Relaxed structures from a DFT study of Be on Si's site in Si (Fd-3m)

They can include metastable forms and reference structures, such as a clean host or a free molecule. Learned potentials proposed many of the starting structures, and made any amorphous part.

A periodic cell (BeSi255, charge -1, net moment 1 μB), relaxed in r2SCAN:
256
Lattice="-10.8885 10.8885 10.8885 10.8885 -10.8885 10.8885 10.8885 10.8885 -10.8885" pbc="T T T"
Si 8.168 10.886 -8.168
Si 6.807 9.527 -6.804
Si 5.444 5.445 -5.445
Si 8.17 8.162 -5.448
Si 5.444 10.889 -5.443
Si 6.807 6.807 -4.084
Si 12.283 6.804 -4.117
Si 4.082 9.529 -4.082
Si 9.537 9.521 -4.089
Si 6.806 12.25 -4.08
Si 4.082 14.972 -4.08
Si 5.443 2.724 -2.724
Si 10.889 2.722 -2.723
Si 16.325 2.724 -2.722
Si 8.168 5.443 -2.724
Si 13.617 5.435 -2.734
Si 5.444 8.167 -2.721
Si 10.904 8.157 -2.738
Si 2.721 10.892 -2.719
Si 8.17 10.886 -2.724
Si 5.444 13.614 -2.714
Si 2.723 16.335 -2.715
Si 4.086 1.362 -1.363
Si 9.528 1.362 -1.362
Si 14.974 1.359 -1.359
Si 1.361 4.083 -1.36
Si 6.806 4.083 -1.362
Si 12.253 4.085 -1.365
Si 4.082 6.806 -1.361
Si 9.535 6.804 -1.369
Si 6.806 9.53 -1.36
Si 4.079 12.256 -1.354
Si 1.359 14.972 -1.356
Si 0.001 -0.001 0
Si 5.437 -0.001 0.002
Si 10.886 -0.001 0.001
Si 16.331 -0.002 0.002
Si 2.722 2.721 -0.001
Si 8.165 2.721 0.001
Si 13.61 2.721 -0.001
Si 0.002 5.445 0.002
Si 5.444 5.444 0
Si 10.89 5.443 -0.002
Si 2.722 8.168 0.001
Si 8.171 8.167 -0.005
Si 0 10.89 0.001
Si 5.444 10.896 0.004
Si 2.726 13.625 0.015
Si 0 16.339 0.002
Si 9.523 -1.36 1.362
Si 14.971 -1.363 1.363
Si 1.365 1.356 1.363
Si 6.806 1.357 1.36
Si 12.249 1.362 1.361
Si 17.694 1.36 1.362
Si -1.36 4.082 1.362
Si 4.084 4.081 1.362
Si 9.528 4.083 1.36
Si 14.972 4.084 1.359
Si 1.362 6.806 1.363
Si 6.807 6.805 1.359
Si 12.25 6.807 1.359
Si -1.362 9.527 1.361
Si 4.082 9.531 1.362
Si 9.526 9.53 1.36
Si 1.359 12.254 1.362
Si 6.794 12.264 1.372
Si -1.358 14.97 1.36
Si 4.049 15.007 1.396
Si 1.377 17.663 1.374
Si -1.357 20.411 1.363
Si 10.881 -2.724 2.724
Si 16.333 -2.723 2.723
Si 2.728 -0.012 2.714
Si 8.164 -0.001 2.729
Si 13.609 -0.001 2.723
Si 0.002 2.72 2.721
Si 5.444 2.717 2.722
Si 10.89 2.724 2.723
Si 16.332 2.722 2.722
Si -2.722 5.444 2.722
Si 2.723 5.444 2.723
Si 8.166 5.444 2.722
Si 13.611 5.445 2.722
Si 0 8.168 2.723
Si 5.445 8.169 2.721
Si 10.887 8.167 2.722
Si -2.725 10.886 2.723
Si 2.723 10.895 2.724
Si 8.162 10.896 2.722
Si 0 13.612 2.729
Si 5.433 13.641 2.733
Si -2.718 16.333 2.722
Si 0.011 19.048 2.714
Si 5.355 -2.766 2.811
Si 2.765 16.422 2.812
Si 9.515 -4.081 4.086
Si 14.971 -4.084 4.083
Si 1.395 -1.396 4.082
Si 6.792 -1.378 4.053
Si 12.246 -1.362 4.083
Si 4.085 1.35 4.081
Si -1.353 1.352 4.082
Si 9.529 1.362 4.08
Si 14.971 1.361 4.084
Si -4.081 4.081 4.083
Si 1.361 4.081 4.085
Si 6.804 4.081 4.082
Si 12.251 4.085 4.084
Si -1.362 6.806 4.084
Si 4.083 6.806 4.083
Si 9.527 6.806 4.084
Si -4.086 9.526 4.084
Si 1.361 9.531 4.083
Si 6.804 9.531 4.084
Si -1.363 12.248 4.08
Si 4.08 12.262 4.086
Si -4.081 14.972 4.082
Si 1.377 14.985 4.053
Si -1.351 17.692 4.081
Si 5.355 -5.355 5.401
Si 10.881 -5.442 5.443
Si 2.788 -2.789 5.378
Si 8.146 -2.722 5.445
Si 13.608 -2.722 5.444
Si 0.016 -0.016 5.435
Si 5.452 -0.012 5.438
Si 10.885 -0.001 5.446
Si -2.718 2.717 5.445
Si 2.726 2.718 5.44
Si 8.167 2.721 5.444
Si 13.61 2.723 5.446
Si -5.443 5.442 5.447
Si -0.001 5.444 5.446
Si 5.443 5.444 5.443
Si 10.889 5.445 5.446
Si -2.723 8.166 5.446
Si 2.722 8.169 5.444
Si 8.165 8.168 5.444
Si -5.446 10.888 5.446
Si 0 10.892 5.446
Si 5.442 10.895 5.443
Si -2.721 13.61 5.444
Si 2.721 13.631 5.445
Si 0.011 16.324 5.438
Si 9.523 -6.805 6.807
Si 14.971 -6.803 6.804
Si 6.792 -4.114 6.789
Si 12.246 -4.084 6.805
Si 4.084 -1.396 6.771
Si 9.519 -1.367 6.8
Si 1.367 1.351 6.799
Si 6.803 1.356 6.801
Si 12.247 1.36 6.805
Si -1.362 4.082 6.808
Si 4.081 4.081 6.805
Si 9.526 4.083 6.805
Si -4.085 6.806 6.809
Si 1.359 6.806 6.807
Si 6.803 6.806 6.804
Si 12.25 6.805 6.809
Si -6.805 9.527 6.809
Si -1.361 9.529 6.805
Si 4.083 9.531 6.805
Si 9.528 9.527 6.807
Si -4.083 12.25 6.805
Si 1.366 12.257 6.8
Si 6.804 12.254 6.807
Si -1.357 14.973 6.801
Si 4.113 14.985 6.789
Si 10.886 -8.165 8.166
Si 8.164 -5.438 8.166
Si 13.609 -5.443 8.166
Si 5.452 -2.729 8.155
Si 10.885 -2.721 8.166
Si 2.731 -0.017 8.15
Si 8.166 -0.001 8.165
Si 0.002 2.717 8.164
Si 5.445 2.72 8.164
Si 10.889 2.723 8.168
Si -2.726 5.444 8.174
Si 2.72 5.444 8.167
Si 8.164 5.445 8.164
Si -5.447 8.165 8.174
Si -0.004 8.167 8.17
Si 5.443 8.168 8.166
Si 10.889 8.168 8.17
Si -8.168 10.887 8.17
Si -2.724 10.888 8.168
Si 2.72 10.892 8.166
Si 8.165 10.89 8.166
Si 9.528 -9.529 9.528
Si 6.806 -6.807 9.524
Si 4.085 -4.085 9.517
Si 9.529 -4.086 9.529
Si 1.367 -1.367 9.517
Si 6.803 -1.366 9.523
Si 12.247 -1.361 9.527
Si -1.363 1.362 9.529
Si 4.084 1.352 9.519
Si 9.526 1.36 9.526
Si -4.094 4.094 9.542
Si 1.358 4.082 9.528
Si 6.804 4.082 9.526
Si -6.808 6.808 9.54
Si -1.368 6.809 9.534
Si 4.082 6.806 9.528
Si 9.525 6.802 9.526
Si -9.522 9.521 9.535
Si -4.084 9.529 9.532
Si 1.361 9.529 9.527
Si 6.805 9.527 9.528
Si 8.165 -8.166 10.888
Si 5.444 -5.444 10.884
Si 2.726 -2.726 10.884
Si 8.167 -2.722 10.887
Si 0.002 -0.002 10.884
Si 5.445 -0.003 10.887
Si -2.728 2.728 10.894
Si 2.721 2.717 10.884
Si 8.166 2.723 10.889
Si -0.008 5.444 10.892
Si 5.444 5.444 10.888
Si -5.455 5.455 10.919
Si -8.167 8.167 10.909
Si -2.737 8.162 10.903
Si 2.72 8.166 10.889
Si 8.167 8.166 10.888
Si 6.804 -4.084 12.247
Si 4.081 -1.362 12.248
Si 1.358 1.362 12.249
Si 6.804 1.36 12.248
Si 4.083 4.081 12.247
Si -1.376 4.094 12.26
Si -4.118 6.839 12.284
Si 1.357 6.806 12.251
Si 6.807 6.804 12.25
Si -6.775 9.511 12.263
Si 5.443 -2.723 13.61
Si 2.72 0 13.61
Si -0.008 2.726 13.61
Si 5.444 2.722 13.611
Si 2.719 5.442 13.609
Si -2.753 5.455 13.621
Be -6.761 6.761 14.927
Si 4.083 -4.084 14.972
Si 1.359 -1.36 14.973
Si -1.368 1.368 14.975
Si 4.082 1.361 14.972
Si -4.118 4.118 15.006
Si 1.357 4.084 14.973
Si 2.722 -2.722 16.335
Si -0.004 0.003 16.333
Si -2.737 2.736 16.329
Si 2.72 2.723 16.333
Si 1.361 1.36 17.696

A periodic cell (BeSi255, charge -2), relaxed in r2SCAN:
256
Lattice="-10.8885 10.8885 10.8885 10.8885 -10.8885 10.8885 10.8885 10.8885 -10.8885" pbc="T T T"
Si 9.534 9.527 -9.527
Si 10.897 8.176 -8.155
Si 8.175 10.891 -8.164
Si 9.529 6.808 -6.81
Si 6.809 9.529 -6.806
Si 5.443 5.444 -5.442
Si 10.889 5.45 -5.443
Si 8.171 8.169 -5.442
Si 5.446 10.889 -5.444
Si 4.083 4.082 -4.078
Si 9.528 4.086 -4.083
Si 14.972 4.088 -4.084
Si 6.807 6.807 -4.083
Si 12.257 6.818 -4.092
Si 4.083 9.529 -4.084
Si 9.538 9.537 -4.092
Si 6.809 12.251 -4.084
Si 5.441 2.72 -2.712
Si 10.887 2.721 -2.722
Si 16.332 2.724 -2.722
Si 2.72 5.442 -2.716
Si 8.163 5.443 -2.718
Si 13.608 5.45 -2.724
Si 5.442 8.167 -2.722
Si 10.89 8.169 -2.724
Si 8.171 10.887 -2.724
Si 5.445 13.611 -2.722
Si 2.722 16.333 -2.722
Si 9.524 1.366 -1.358
Si 14.971 1.361 -1.36
Si 20.417 1.356 -1.358
Si 6.805 4.084 -1.353
Si 12.249 4.086 -1.362
Si 4.087 6.803 -1.358
Si 9.529 6.808 -1.363
Si 1.36 9.525 -1.359
Si 6.807 9.528 -1.362
Si 4.082 12.25 -1.361
Si 4.077 17.696 -1.358
Si 4.082 1.361 -1.343
Si 1.369 4.074 -1.349
Si 0.008 0.011 0.01
Si 5.441 0.002 0.027
Si 10.882 -0.001 0.002
Si 16.334 0 0.001
Si 2.723 2.72 0.027
Si 8.156 2.711 0.01
Si 13.607 2.722 0.001
Si 0.002 5.442 0.003
Si 5.432 5.435 0.01
Si 10.884 5.443 0.002
Si 16.33 5.444 0.001
Si 2.72 8.161 0.003
Si 8.163 8.163 0.002
Si -0.001 10.89 0.001
Si 5.443 10.887 0.001
Si 2.721 13.613 0.001
Si 8.165 13.61 0.001
Si 0.001 16.336 0.002
Si 9.514 -1.352 1.37
Si 14.97 -1.36 1.363
Si 4.047 -1.331 1.391
Si 1.389 1.326 1.391
Si 6.775 1.396 1.391
Si 12.244 1.363 1.363
Si 17.698 1.36 1.363
Si -1.35 4.074 1.371
Si 4.117 4.054 1.391
Si 9.518 4.084 1.361
Si 14.971 4.082 1.363
Si 1.369 6.793 1.371
Si 6.804 6.798 1.361
Si 12.249 6.807 1.359
Si -1.36 9.525 1.362
Si 4.083 9.523 1.363
Si 9.528 9.528 1.359
Si 1.361 12.249 1.363
Si 6.803 12.251 1.363
Si 4.081 14.977 1.363
Si 1.359 17.702 1.361
Si 5.441 -2.695 2.725
Si 10.882 -2.72 2.721
Si 16.334 -2.722 2.723
Si 8.138 0.002 2.725
Si 13.607 0.001 2.723
Si 0.026 2.72 2.725
Si 10.878 2.72 2.725
Si 16.334 2.722 2.723
Si -2.718 5.442 2.721
Si 2.723 5.418 2.725
Si 8.156 5.435 2.734
Si 13.607 5.444 2.723
Si 0.001 8.161 2.721
Si 5.441 8.157 2.725
Si 10.887 8.167 2.724
Si 2.722 10.886 2.723
Si 8.165 10.887 2.723
Si -0.001 13.613 2.723
Si 5.442 13.613 2.723
Si -2.723 16.333 2.724
Si 2.723 16.343 2.725
Si 2.807 0.086 2.809
Si 5.357 2.636 2.809
Si 1.39 -1.331 4.049
Si 6.775 4.054 4.049
Si 4.082 -4.065 4.084
Si 9.524 -4.081 4.089
Si 14.971 -4.083 4.084
Si 12.244 -1.36 4.085
Si 6.775 -1.331 4.119
Si -1.344 1.361 4.084
Be 4.082 1.361 4.083
Si 9.509 1.361 4.084
Si 14.97 1.361 4.084
Si -4.08 4.082 4.085
Si 1.39 4.054 4.119
Si 12.243 4.082 4.082
Si -1.36 6.803 4.089
Si 4.082 6.788 4.084
Si 9.524 6.803 4.079
Si -4.086 9.529 4.084
Si 1.361 9.523 4.085
Si 6.803 9.523 4.082
Si -1.362 12.25 4.084
Si 4.082 12.25 4.084
Si 1.361 14.977 4.082
Si 5.441 -5.434 5.442
Si 10.887 -5.444 5.444
Si 2.723 -2.695 5.442
Si 8.156 -2.713 5.433
Si 13.607 -2.722 5.445
Si 0.026 0.003 5.442
Si 10.878 0.002 5.442
Si 5.357 0.087 5.358
Si 2.807 2.636 5.358
Si -2.714 2.72 5.442
Si 8.138 2.72 5.442
Si 13.607 2.722 5.444
Si -5.443 5.444 5.445
Si 0.008 5.435 5.433
Si 5.441 5.418 5.442
Si 10.882 5.442 5.446
Si -2.723 8.167 5.444
Si 2.723 8.157 5.442
Si 8.163 8.161 5.446
Si -5.446 10.889 5.447
Si -0.001 10.887 5.445
Si 5.442 10.886 5.444
Si -2.724 13.611 5.447
Si 2.722 13.613 5.444
Si 9.528 -6.806 6.809
Si 6.804 -4.075 6.806
Si 12.249 -4.085 6.809
Si 9.519 -1.361 6.806
Si 4.117 -1.331 6.776
Si 6.774 1.326 6.776
Si 1.39 1.396 6.776
Si 12.243 1.36 6.805
Si -1.355 4.084 6.806
Si 4.047 4.054 6.776
Si 9.514 4.074 6.797
Si 14.97 4.082 6.805
Si -4.085 6.807 6.809
Si 1.359 6.798 6.806
Si 6.795 6.793 6.797
Si 12.246 6.804 6.805
Si -6.808 9.529 6.811
Si -1.364 9.528 6.809
Si 4.081 9.523 6.805
Si 9.524 9.525 6.805
Si 6.803 12.249 6.805
Si -4.086 12.251 6.811
Si 1.361 12.25 6.805
Si 2.723 0.002 8.14
Si 5.441 2.72 8.14
Si 10.889 -8.165 8.172
Si 8.163 -5.441 8.165
Si 5.432 -2.713 8.158
Si 10.884 -2.72 8.165
Si 8.156 0.011 8.157
Si 13.607 0 8.166
Si 0.008 2.711 8.157
Si 10.882 2.724 8.165
Si -2.72 5.443 8.165
Si 2.732 5.435 8.157
Si 8.162 5.442 8.164
Si -5.444 8.169 8.172
Si 0.001 8.163 8.165
Si 5.444 8.161 8.165
Si 10.889 8.168 8.17
Si -8.165 10.891 8.177
Si -2.725 10.887 8.172
Si 2.721 10.887 8.166
Si 8.165 10.89 8.167
Si 6.807 -6.806 9.53
Si 4.087 -4.081 9.525
Si 9.529 -4.086 9.53
Si 1.369 -1.352 9.516
Si 6.805 -1.361 9.52
Si -1.36 1.366 9.526
Si 4.082 1.361 9.51
Si 9.524 1.356 9.526
Si -4.085 4.086 9.53
Si 1.36 4.084 9.52
Si 6.795 4.074 9.516
Si 12.245 4.083 9.526
Si -1.365 6.808 9.53
Si 4.077 6.803 9.526
Si 9.524 6.803 9.525
Si -9.529 9.527 9.536
Si -4.093 9.537 9.54
Si 1.357 9.528 9.53
Si 6.804 9.525 9.526
Si 8.171 -8.165 10.891
Si 2.72 -2.72 10.883
Si 8.163 -2.72 10.886
Si 0.001 -0.001 10.883
Si 5.441 0.002 10.879
Si 2.723 2.72 10.879
Si 8.163 2.723 10.884
Si -5.444 5.45 10.891
Si 0.001 5.443 10.886
Si 5.444 5.442 10.883
Si -8.156 8.176 10.898
Si -2.726 8.169 10.892
Si 2.722 8.167 10.889
Si 8.168 8.168 10.891
Si 4.083 -1.36 12.245
Si 1.361 1.363 12.245
Si 6.803 1.36 12.245
Si 4.081 4.082 12.245
Si 9.524 4.083 12.247
Si 6.804 6.804 12.247
Si 6.807 -4.085 12.251
Si -1.364 4.086 12.25
Si -4.093 6.818 12.259
Si 1.357 6.807 12.251
Si 5.443 -2.722 13.609
Si 2.722 0.001 13.609
Si 8.165 0 13.609
Si -0.001 2.722 13.609
Si 5.442 2.722 13.609
Si -2.725 5.45 13.61
Si 2.721 5.444 13.609
Si 4.082 -4.083 14.972
Si 1.361 -1.36 14.971
Si -1.362 1.361 14.972
Si 4.082 1.361 14.972
Si -4.086 4.088 14.974
Si 1.361 4.082 14.973
Si 6.803 4.082 14.971
Si 2.721 -2.722 16.335
Si -0.001 0 16.335
Si -2.724 2.724 16.333
Si 2.722 2.722 16.336
Si 1.361 1.36 17.699
